Relaxed structures from a DFT study of an O vacancy near the interface of amorphous HfO2 on amorphous InGaZnO4

They can include metastable forms and reference structures, such as a clean host or a free molecule. Learned potentials proposed many of the starting structures, and made any amorphous part.

A reaction's end (Ga20H2Hf40In20O159Zn20, charge +2), relaxed in r2SCAN:
261
Lattice="11 0 0 0 11 0 0 0 26.3517" pbc="T T T"
O 7.897 1.047 0.034
O 6.075 8.395 0.108
In 1.736 9.308 0.264
O 4.407 5.696 0.444
O 5.195 0.076 0.452
Ga 0.872 4.336 0.713
O 3.461 8.264 0.668
In 9.547 2.157 0.904
O 10.37 5.582 0.874
Zn 5.242 2.018 0.998
O 0.223 7.954 1.128
O 7.639 9.793 1.528
Zn 6.984 7.499 1.611
O 7.19 5.431 1.697
In 4.852 9.574 1.832
In 1.887 1.046 1.918
In 9.702 9.566 1.871
O 0.745 10.3 1.852
O 0.743 2.837 1.971
O 1.849 5.367 1.98
Zn 7.278 0.605 2.077
O 3.664 2.159 2.191
Ga 9.003 5.513 2.24
In 3.651 6.599 2.212
O 6.637 2.429 2.339
O 8.799 7.466 2.294
Ga 0.671 6.774 2.491
O 9.265 0.855 2.646
O 9.23 3.663 2.644
O 5.366 7.755 2.79
O 3.203 10.452 2.829
Zn 2.963 3.78 2.899
Zn 6.195 4.211 2.906
O 2.004 7.838 3.132
O 5.848 10.87 3.4
O 4.513 4.894 3.47
O 10.464 5.935 3.639
Ga 1.618 9.624 3.587
Zn 4.229 0.944 3.717
In 0.108 3.845 3.787
Zn 8.153 2.46 3.855
O 10.341 9.299 3.934
O 1.225 0.631 4.097
O 7.664 6 4.526
In 9.121 7.614 4.516
In 10.191 0.387 4.599
O 1.998 4 4.581
In 5.786 7.194 4.763
Ga 6.832 10.388 4.85
O 6.769 3.279 5.023
O 3.671 6.83 4.967
O 7.29 8.661 4.993
O 8.164 0.689 5.23
O 10.187 2.647 5.193
O 3.735 1.743 5.392
O 2.063 9.451 5.447
In 3.645 4.813 5.556
Ga 7.262 4.821 5.88
In 2.015 0.645 6.094
Zn 5.425 2.176 6.057
Ga 2.993 8.024 6.138
O 5.973 0.094 6.344
O 5.636 5.604 6.326
O 9.91 7.545 6.474
O 10.953 10.767 6.505
O 4.75 8.478 6.735
Zn 0.381 8.828 6.759
Ga 10.616 3.078 6.936
Ga 7.725 0.993 7.081
O 0.067 4.789 7.421
O 8.333 4.908 7.384
O 1.81 7.471 7.421
Ga 4.866 10.152 7.481
O 0.978 1.947 7.615
O 3.266 4.517 7.585
Ga 9.755 6.117 7.569
O 6.443 2.262 7.703
Zn 5.544 6.961 7.73
O 3.139 10.759 7.72
O 9.174 2.187 7.761
Zn 1.729 5.64 8.073
O 8.441 10.626 8.098
In 10.384 0.43 8.448
O 7.191 7.256 8.695
O 0.577 9.58 8.848
In 7.78 3.488 8.906
O 5.728 10.408 9.072
Zn 1.994 2.312 9.166
In 7.557 9.18 9.237
Ga 4.181 4.548 9.26
O 4.503 6.454 9.276
O 10.246 6.701 9.316
Ga 2.361 10.026 9.252
Zn 5.478 1.413 9.416
O 3.906 2.69 9.552
O 6.08 4.48 10.023
O 3.612 8.918 10.004
O 2.378 5.423 10.105
Ga 10.884 8.357 10.053
O 2.135 0.491 10.299
O 7.148 1.99 10.268
O 10.05 0.962 10.431
O 9.048 3.984 10.536
Ga 3.137 7.158 10.54
In 6.317 6.589 10.555
O 9.257 9.036 10.61
Ga 9.629 5.707 10.748
O 1.287 2.781 10.954
O 1.356 7.908 11.083
O 6.495 8.769 11.095
Ga 4.929 9.861 11.055
In 8.241 0.638 11.324
O 5.063 0.692 11.31
Zn 0.618 0.612 11.546
In 3.376 1.846 11.556
Ga 1.693 4.435 11.611
O 8.183 6.414 11.637
Zn 6.681 3.321 11.697
O 10.989 5.251 11.911
O 4.533 6.757 11.901
O 3.476 3.925 12.118
In 9.833 3.201 12.36
In 8.522 8.442 12.527
O 0.25 9.959 12.558
O 4.246 9.428 12.744
O 7.886 2.163 12.879
Ga 4.425 5.228 12.889
Ga 1.026 8.339 12.948
O 8.063 10.509 13.017
O 10.755 1.577 13.202
O 6.147 4.523 13.152
O 2.641 1.048 13.33
O 1.998 6.692 13.411
Zn 5.493 8.218 13.437
O 10.362 7.514 13.499
O 1.205 3.949 13.603
Zn 7.749 5.764 13.667
O 7.195 7.604 13.85
Zn 10.178 10.737 13.886
O 9.415 4.559 13.98
Hf 0.201 5.712 14.073
Zn 3.301 10.353 14.069
Hf 1.401 2.145 14.436
Hf 7.383 0.967 14.599
O 4.187 5.491 14.733
O 1.865 8.882 14.69
O 5.633 2.271 15.081
Hf 2.952 7.147 15.211
O 4.678 8.212 15.293
Hf 5.664 4.251 15.388
O 8.923 10.863 15.374
O 0.645 0.334 15.487
O 7.374 5.166 15.619
O 8.412 2.336 15.71
H 10.04 5.958 15.726
O 6.034 10.835 15.705
O 1.427 5.857 15.831
O 2.837 2.612 15.86
O 0.061 2.775 15.949
H 10.264 7.823 16.032
O 3.296 10.746 16.008
Hf 9.184 4.19 16.156
Hf 4.519 1.274 16.526
Hf 9.983 1.103 16.556
Hf 1.47 9.854 16.611
Hf 5.827 9.018 16.736
O 7.531 8.07 16.897
O 10.634 8.125 16.883
O 2.41 7.913 17.113
O 5.404 4.281 17.336
Hf 1.726 3.315 17.477
O 10.904 4.487 17.538
Hf 0.849 6.464 17.72
O 10.466 10.536 17.812
O 8.338 4.646 17.905
O 5.096 7.393 17.894
O 5.822 1.471 18.028
Hf 6.721 6.078 18.171
Hf 8.955 8.777 18.188
O 9.346 2.027 18.253
O 3.436 2.274 18.269
O 2.281 10.304 18.326
O 5.104 9.914 18.485
O 2.155 5.11 18.585
O 7.941 10.43 18.569
O 0.973 1.987 18.667
Hf 3.568 8.506 19.016
Hf 5.183 3.212 19.162
O 8.079 7.181 19.206
Hf 9.861 3.851 19.271
O 10.601 6.06 19.358
O 1.624 7.656 19.538
Hf 9.66 0.497 19.62
Hf 2.545 0.839 19.706
O 5.832 5.262 19.709
Hf 6.295 0.264 19.767
O 10.008 8.787 19.944
O 6.814 2.469 20.149
O 4.529 1.258 20.368
O 8.619 4.773 20.496
Hf 1.425 5.719 20.516
O 0.471 0.147 20.589
O 4.23 7.567 20.642
O 2.964 9.892 20.591
O 9.671 2.256 20.735
O 0.451 4.013 20.719
O 4.121 3.828 20.794
O 8.132 0.168 20.915
Hf 9.265 6.682 20.926
Hf 0.74 9.117 21.072
O 2.242 1.976 21.4
O 5.982 9.922 21.425
Hf 4.697 5.7 21.628
Hf 7.56 3.501 21.719
O 0.206 6.98 21.756
Hf 0.353 2.225 21.901
O 7.919 7.831 21.853
O 2.584 5.934 22.074
Hf 4.118 2.323 22.337
O 6.544 5.175 22.278
Hf 4.166 9.208 22.265
Hf 7.881 9.775 22.395
O 10.13 9.525 22.528
O 2.074 8.682 22.582
O 4.025 0.201 22.828
O 6.163 2.401 22.844
O 8.987 5.638 22.833
O 5.102 7.368 23.068
O 4.177 4.273 23.224
O 8.72 2.882 23.257
O 0.603 0.803 23.441
O 0.415 3.395 23.515
Hf 1.538 6.987 23.533
Hf 7.266 6.71 23.557
O 8.534 0.084 23.983
O 7.253 8.748 24.107
O 3.262 2.095 24.287
Hf 9.687 4.419 24.359
Hf 10.402 10.401 24.379
O 6.129 0.294 24.549
O 3.968 9.242 24.488
Hf 7.296 2 24.586
O 0.099 6.009 24.615
O 2.965 6.337 24.736
Hf 4.127 0.221 24.87
O 5.905 5.834 24.879
O 0.631 8.605 24.891
Hf 1.206 2.043 25.006
Hf 4.009 4.343 25.198
O 8.498 6.325 25.239
Hf 4.608 7.414 25.332
O 8.228 3.61 25.604
O 5.572 3.042 25.712
Hf 7.277 10.019 25.79
O 10.799 0.777 25.904
O 10.741 3.322 25.913
Hf 10.151 7.26 25.889
O 9.305 9.234 25.894
O 2.26 3.677 26.002
O 2.386 0.371 26.106
Zn 6.857 4.836 26.254

A reaction's end (Ga20H2Hf40In20O159Zn20, charge +2), relaxed in r2SCAN:
261
Lattice="11 0 0 0 11 0 0 0 26.3517" pbc="T T T"
O 7.891 1.042 0.041
O 6.077 8.398 0.101
In 1.737 9.312 0.255
O 4.411 5.701 0.444
O 5.193 0.083 0.456
Ga 0.887 4.342 0.711
O 3.461 8.27 0.668
In 9.543 2.166 0.889
O 10.387 5.595 0.89
Zn 5.244 2.021 0.988
O 0.224 7.965 1.126
O 7.644 9.786 1.529
Zn 7 7.52 1.603
O 7.204 5.445 1.686
In 4.851 9.579 1.828
In 1.895 1.053 1.911
In 9.71 9.569 1.867
O 0.751 10.306 1.854
O 0.765 2.851 1.979
O 1.86 5.377 1.978
Zn 7.28 0.604 2.066
O 3.673 2.166 2.192
Ga 9.012 5.523 2.249
In 3.654 6.611 2.203
O 6.633 2.434 2.345
O 8.806 7.471 2.313
Ga 0.672 6.777 2.485
O 9.264 0.867 2.642
O 9.235 3.67 2.644
O 5.375 7.761 2.782
O 3.208 10.46 2.833
Zn 2.96 3.787 2.888
Zn 6.184 4.225 2.85
O 2.002 7.841 3.139
O 5.857 10.874 3.4
O 4.521 4.899 3.462
O 10.475 5.941 3.65
Ga 1.621 9.632 3.582
Zn 4.24 0.953 3.713
Zn 8.141 2.472 3.837
In 0.113 3.85 3.787
O 10.347 9.31 3.939
O 1.225 0.644 4.096
O 7.683 6.002 4.532
In 9.135 7.623 4.525
In 10.193 0.399 4.593
O 2.005 4.011 4.582
In 5.807 7.19 4.744
Ga 6.838 10.393 4.851
O 3.693 6.842 4.962
O 7.296 8.666 5.007
O 6.79 3.27 5.052
O 8.17 0.695 5.229
O 10.199 2.656 5.2
O 3.742 1.75 5.391
O 2.075 9.47 5.444
In 3.662 4.819 5.536
Ga 7.276 4.823 5.884
In 2.018 0.663 6.085
Zn 5.427 2.19 6.06
Ga 3.003 8.039 6.121
O 5.976 0.109 6.342
O 5.647 5.609 6.32
O 9.909 7.558 6.495
O 10.962 10.769 6.507
O 4.746 8.502 6.744
Zn 0.391 8.834 6.757
Ga 10.621 3.093 6.938
Ga 7.724 1.023 7.069
O 0.066 4.802 7.435
O 8.336 4.925 7.401
O 1.82 7.485 7.405
Ga 4.859 10.18 7.476
O 0.979 1.957 7.615
O 3.278 4.525 7.566
Ga 9.757 6.133 7.593
O 6.439 2.274 7.719
Zn 5.54 6.975 7.708
O 3.135 10.793 7.731
O 9.178 2.205 7.768
Zn 1.739 5.653 8.035
O 8.438 10.653 8.082
In 10.388 0.433 8.436
O 7.188 7.267 8.681
In 7.797 3.5 8.915
O 0.58 9.577 8.872
O 5.717 10.422 9.075
Zn 1.967 2.328 9.179
Ga 4.189 4.554 9.232
In 7.535 9.201 9.178
O 4.507 6.467 9.264
O 10.255 6.706 9.348
Ga 2.357 10.053 9.253
Zn 5.468 1.433 9.427
O 3.884 2.71 9.569
O 6.085 4.489 10.002
O 3.594 8.936 10.019
O 2.375 5.454 10.07
Ga 10.88 8.369 10.087
O 2.109 0.504 10.323
O 7.14 2.015 10.276
O 10.078 0.94 10.424
In 6.313 6.574 10.527
Ga 3.143 7.169 10.527
O 9.063 3.985 10.584
O 9.228 9.058 10.572
Ga 9.653 5.706 10.785
O 1.237 2.828 10.941
O 1.348 7.897 11.134
O 6.474 8.767 11.066
Ga 4.906 9.878 11.076
O 5.034 0.706 11.306
In 8.27 0.695 11.321
Zn 0.607 0.52 11.576
In 3.347 1.865 11.574
Ga 1.69 4.476 11.553
O 8.188 6.435 11.632
Zn 6.732 3.347 11.708
O 4.527 6.758 11.895
O 0.03 5.32 11.964
O 3.435 3.952 12.128
In 9.909 3.189 12.394
In 8.294 8.519 12.387
O 0.162 9.855 12.574
O 4.234 9.42 12.763
O 7.928 2.188 12.885
Ga 4.437 5.224 12.888
Ga 1.092 8.326 12.999
O 7.988 10.543 12.986
O 6.162 4.539 13.134
O 10.767 1.502 13.186
O 2.63 0.988 13.314
O 1.974 6.654 13.47
Zn 5.446 8.176 13.471
O 1.173 3.822 13.615
Zn 7.791 5.772 13.674
O 10.334 7.479 13.678
O 7.188 7.61 13.839
Zn 10.139 10.713 13.898
O 9.444 4.558 13.995
Hf 0.329 5.54 14.176
Zn 3.345 10.326 14.153
Hf 1.41 2.015 14.499
H 10.081 7.83 14.549
Hf 7.35 0.982 14.597
O 4.223 5.503 14.728
O 1.865 8.846 14.717
O 5.614 2.271 15.059
Hf 2.986 7.138 15.277
O 4.692 8.216 15.316
Hf 5.684 4.248 15.394
O 8.887 10.863 15.361
O 0.608 0.276 15.5
O 7.395 5.173 15.608
O 8.371 2.338 15.726
O 6.024 10.828 15.693
H 10.146 5.909 15.784
O 2.828 2.614 15.855
O 0.025 2.757 15.934
O 1.536 5.734 15.887
O 3.271 10.755 16.042
Hf 9.181 4.178 16.183
Hf 4.497 1.262 16.527
Hf 9.945 1.106 16.558
Hf 1.318 9.752 16.705
Hf 5.865 9.024 16.765
O 7.557 8.06 16.889
O 10.783 8.163 17.045
O 2.451 7.875 17.137
O 5.412 4.273 17.328
Hf 1.743 3.353 17.493
O 10.895 4.461 17.556
Hf 0.779 6.501 17.692
O 10.479 10.564 17.806
O 8.331 4.63 17.919
O 5.124 7.392 17.895
O 5.827 1.456 18.018
Hf 9.046 8.739 18.14
Hf 6.747 6.082 18.186
O 9.345 2.015 18.263
O 3.446 2.265 18.258
O 2.228 10.271 18.344
O 5.108 9.906 18.495
O 7.976 10.405 18.546
O 2.159 5.101 18.614
O 0.989 2.026 18.69
Hf 3.572 8.492 19.021
Hf 5.196 3.196 19.156
O 8.126 7.167 19.191
Hf 9.877 3.827 19.291
O 10.61 6.048 19.369
Hf 9.658 0.463 19.626
O 1.632 7.664 19.564
Hf 2.548 0.835 19.695
O 5.847 5.254 19.711
Hf 6.308 0.245 19.752
O 10.006 8.826 19.959
O 6.825 2.459 20.141
O 4.54 1.249 20.357
O 8.634 4.763 20.512
Hf 1.433 5.707 20.493
O 0.484 0.145 20.592
O 4.246 7.555 20.641
O 2.984 9.886 20.587
O 9.678 2.229 20.741
O 0.446 4.008 20.747
O 4.141 3.814 20.793
O 8.125 0.159 20.911
Hf 9.277 6.679 20.932
Hf 0.765 9.104 21.05
O 2.255 1.966 21.392
O 5.988 9.911 21.42
Hf 4.701 5.69 21.624
Hf 7.556 3.493 21.713
O 0.209 6.991 21.757
O 7.91 7.819 21.844
Hf 0.365 2.205 21.893
O 2.59 5.928 22.062
Hf 4.126 2.312 22.331
O 6.55 5.168 22.281
Hf 4.181 9.204 22.26
Hf 7.897 9.764 22.389
O 10.113 9.525 22.538
O 2.085 8.681 22.581
O 4.035 0.197 22.826
O 6.167 2.389 22.843
O 8.997 5.651 22.846
O 5.109 7.365 23.071
O 4.182 4.265 23.222
O 8.715 2.887 23.254
O 0.616 0.793 23.445
O 0.413 3.379 23.516
Hf 1.545 6.982 23.516
Hf 7.27 6.707 23.554
O 8.532 0.088 23.989
O 7.268 8.743 24.105
O 3.265 2.088 24.284
Hf 9.702 4.409 24.349
Hf 10.406 10.4 24.373
O 3.971 9.241 24.49
O 6.13 0.288 24.552
Hf 7.298 1.992 24.582
O 0.108 6.006 24.615
O 2.971 6.334 24.73
Hf 4.13 0.219 24.867
O 5.907 5.828 24.877
O 0.633 8.606 24.887
Hf 1.213 2.045 25.005
Hf 4.024 4.343 25.194
O 8.499 6.319 25.254
Hf 4.609 7.411 25.327
O 8.25 3.593 25.613
O 5.583 3.038 25.705
Hf 7.285 10.015 25.784
O 10.797 0.789 25.906
O 10.757 3.335 25.919
Hf 10.16 7.258 25.883
O 9.312 9.233 25.896
O 2.276 3.675 26.006
O 2.388 0.371 26.109
Zn 6.903 4.857 26.234

A reaction's end (Ga20H2Hf40In20O159Zn20, charge +2), relaxed in r2SCAN:
261
Lattice="11 0 0 0 11 0 0 0 26.3517" pbc="T T T"
O 7.9 1.054 0.034
O 6.08 8.398 0.109
In 1.743 9.308 0.261
O 4.41 5.698 0.447
O 5.203 0.076 0.451
Ga 0.876 4.337 0.711
O 3.466 8.265 0.669
In 9.554 2.157 0.902
O 10.38 5.588 0.879
Zn 5.249 2.019 0.992
O 0.228 7.957 1.127
O 7.644 9.795 1.528
Zn 6.989 7.498 1.606
O 7.196 5.43 1.692
In 4.859 9.573 1.83
O 0.75 10.3 1.849
In 1.894 1.045 1.911
In 9.707 9.563 1.867
O 0.75 2.837 1.97
O 1.855 5.364 1.98
Zn 7.283 0.606 2.073
O 3.671 2.157 2.187
Ga 9.009 5.513 2.24
In 3.656 6.6 2.215
O 6.639 2.428 2.341
O 8.802 7.464 2.295
Ga 0.674 6.77 2.485
O 9.269 0.859 2.647
O 9.235 3.663 2.642
O 5.374 7.753 2.79
O 3.21 10.45 2.826
Zn 2.966 3.778 2.891
Zn 6.2 4.212 2.895
O 2.007 7.833 3.13
O 5.855 10.868 3.398
O 4.52 4.886 3.466
O 10.47 5.933 3.641
Ga 1.623 9.62 3.579
Zn 4.237 0.944 3.711
Zn 8.156 2.459 3.849
In 0.114 3.843 3.785
O 10.348 9.296 3.93
O 1.232 0.627 4.091
O 7.674 5.994 4.528
In 9.13 7.611 4.513
In 10.197 0.386 4.59
O 2.005 3.996 4.579
In 5.798 7.189 4.761
Ga 6.84 10.384 4.846
O 6.779 3.272 5.029
O 3.682 6.82 4.959
O 7.299 8.658 4.993
O 8.172 0.684 5.227
O 10.198 2.644 5.194
O 3.745 1.736 5.391
O 2.07 9.441 5.44
In 3.66 4.801 5.546
Ga 7.271 4.814 5.883
In 2.025 0.632 6.081
Zn 5.434 2.169 6.057
Ga 3.003 8.015 6.128
O 5.979 0.088 6.34
O 5.646 5.6 6.327
O 9.922 7.533 6.471
O 10.958 10.755 6.492
O 4.76 8.471 6.729
Zn 0.392 8.817 6.748
Ga 10.635 3.067 6.935
Ga 7.735 0.988 7.074
O 0.077 4.777 7.431
O 8.339 4.906 7.392
O 1.825 7.458 7.415
Ga 4.872 10.146 7.474
O 0.995 1.928 7.602
O 3.281 4.49 7.574
Ga 9.768 6.106 7.565
O 6.459 2.254 7.704
Zn 5.553 6.958 7.73
O 3.14 10.741 7.712
O 9.188 2.183 7.761
Zn 1.75 5.624 8.057
O 8.443 10.617 8.089
In 10.392 0.411 8.429
O 7.191 7.263 8.708
O 0.58 9.561 8.832
In 7.796 3.476 8.908
Zn 2.065 2.242 9.125
O 5.728 10.402 9.07
Ga 4.209 4.529 9.239
In 7.552 9.19 9.249
Ga 2.368 9.99 9.244
O 4.5 6.435 9.265
O 10.229 6.693 9.322
Zn 5.501 1.391 9.418
O 3.944 2.671 9.543
O 6.095 4.484 10.004
Ga 10.877 8.352 10.045
O 3.634 8.898 9.997
O 2.369 5.416 10.085
O 2.18 0.453 10.295
O 7.148 1.996 10.28
O 10.065 0.95 10.402
Ga 3.142 7.144 10.531
O 8.994 3.978 10.605
In 6.311 6.589 10.556
O 9.256 9.035 10.609
Ga 9.598 5.702 10.743
O 1.344 2.714 10.92
O 1.366 7.929 11.061
O 6.49 8.76 11.11
Ga 4.922 9.851 11.072
O 5.093 0.676 11.329
In 8.28 0.687 11.337
Zn 0.636 0.689 11.519
Ga 1.714 4.374 11.542
In 3.406 1.821 11.562
Zn 6.68 3.358 11.685
O 8.172 6.405 11.673
O 10.992 5.184 11.858
O 4.539 6.759 11.889
O 3.5 3.919 12.075
In 9.785 3.277 12.483
In 8.525 8.465 12.525
O 0.274 10.028 12.538
O 4.216 9.431 12.76
O 7.902 2.227 12.902
Ga 4.385 5.243 12.893
Ga 1.059 8.413 12.913
O 8.002 10.539 12.999
O 10.75 1.631 13.217
O 6.114 4.543 13.152
O 2.651 1.058 13.348
O 2.078 6.73 13.343
O 10.402 7.519 13.354
Zn 5.501 8.248 13.437
O 1.255 3.953 13.576
Zn 7.675 5.791 13.673
Hf 0.331 5.771 13.921
O 7.209 7.65 13.876
Zn 10.242 10.761 13.911
Zn 3.297 10.358 14.123
O 9.516 4.716 14.163
Hf 1.416 2.149 14.453
Hf 7.356 0.933 14.586
O 4.118 5.48 14.74
O 1.847 8.886 14.686
O 5.604 2.256 15.071
Hf 2.952 7.195 15.217
O 4.691 8.202 15.293
O 8.93 10.877 15.342
Hf 5.589 4.227 15.403
O 0.64 0.311 15.497
O 7.328 5.104 15.575
O 8.379 2.325 15.719
O 6.043 10.822 15.699
O 1.229 6.027 15.755
O 2.838 2.663 15.864
H 8.906 6.644 15.905
O 0.07 2.76 15.972
H 9.655 6.598 15.957
O 3.293 10.733 16.043
Hf 9.107 4.122 16.182
Hf 4.478 1.262 16.532
Hf 9.976 1.109 16.55
Hf 1.33 9.776 16.687
Hf 5.832 9.021 16.752
O 7.546 8.11 16.911
O 2.475 7.903 17.125
O 10.785 8.222 17.135
O 5.368 4.278 17.349
O 10.834 4.6 17.434
Hf 1.694 3.349 17.487
Hf 0.815 6.583 17.732
O 10.469 10.617 17.837
O 8.284 4.665 17.908
O 5.111 7.401 17.912
O 5.797 1.465 18.027
O 9.345 2.107 18.218
Hf 6.71 6.096 18.236
Hf 9.033 8.781 18.176
O 3.397 2.25 18.259
O 2.215 10.304 18.342
O 5.11 9.918 18.498
O 2.132 5.096 18.567
O 7.986 10.467 18.576
O 0.934 2.087 18.735
Hf 3.57 8.522 19.032
Hf 5.154 3.198 19.165
O 8.103 7.193 19.202
Hf 9.877 3.914 19.267
O 10.617 6.053 19.379
Hf 9.629 0.565 19.612
O 1.644 7.664 19.561
Hf 2.523 0.851 19.712
O 5.815 5.26 19.743
Hf 6.298 0.266 19.764
O 10.001 8.768 19.989
O 6.801 2.473 20.135
O 4.516 1.268 20.363
O 8.613 4.804 20.489
Hf 1.447 5.719 20.506
O 0.433 0.173 20.593
O 2.966 9.913 20.593
O 9.638 2.315 20.726
O 4.242 7.58 20.651
O 4.096 3.83 20.795
O 0.444 4.037 20.752
O 8.131 0.198 20.933
Hf 9.28 6.713 20.937
Hf 0.73 9.135 21.081
O 2.23 1.974 21.414
O 5.986 9.932 21.422
Hf 4.702 5.699 21.645
Hf 7.573 3.497 21.699
O 0.223 6.991 21.763
Hf 0.337 2.24 21.897
O 7.907 7.838 21.854
O 2.595 5.944 22.075
Hf 4.117 2.326 22.338
O 6.556 5.169 22.287
Hf 4.17 9.214 22.267
Hf 7.885 9.784 22.395
O 10.128 9.525 22.544
O 2.079 8.697 22.584
O 4.032 0.207 22.829
O 6.171 2.404 22.833
O 9.001 5.659 22.836
O 5.109 7.372 23.073
O 8.732 2.889 23.245
O 4.185 4.274 23.227
O 0.594 0.812 23.441
O 0.422 3.401 23.518
Hf 1.543 6.996 23.527
Hf 7.271 6.713 23.558
O 8.537 0.096 23.986
O 7.261 8.757 24.108
O 3.264 2.097 24.287
Hf 9.694 4.426 24.352
Hf 10.404 10.408 24.386
O 6.133 0.301 24.547
O 3.975 9.247 24.49
Hf 7.305 2.002 24.574
O 0.108 6.015 24.618
O 2.97 6.341 24.735
Hf 4.132 0.226 24.87
O 5.909 5.839 24.882
O 0.635 8.612 24.892
Hf 1.209 2.05 25.002
Hf 4.014 4.349 25.201
O 8.503 6.329 25.243
Hf 4.611 7.416 25.333
O 8.232 3.614 25.59
O 5.576 3.046 25.71
Hf 7.279 10.025 25.79
O 10.806 0.785 25.911
O 10.743 3.329 25.913
Hf 10.157 7.264 25.887
O 9.31 9.239 25.897
O 2.265 3.68 26.003
O 2.391 0.372 26.106
Zn 6.866 4.837 26.249
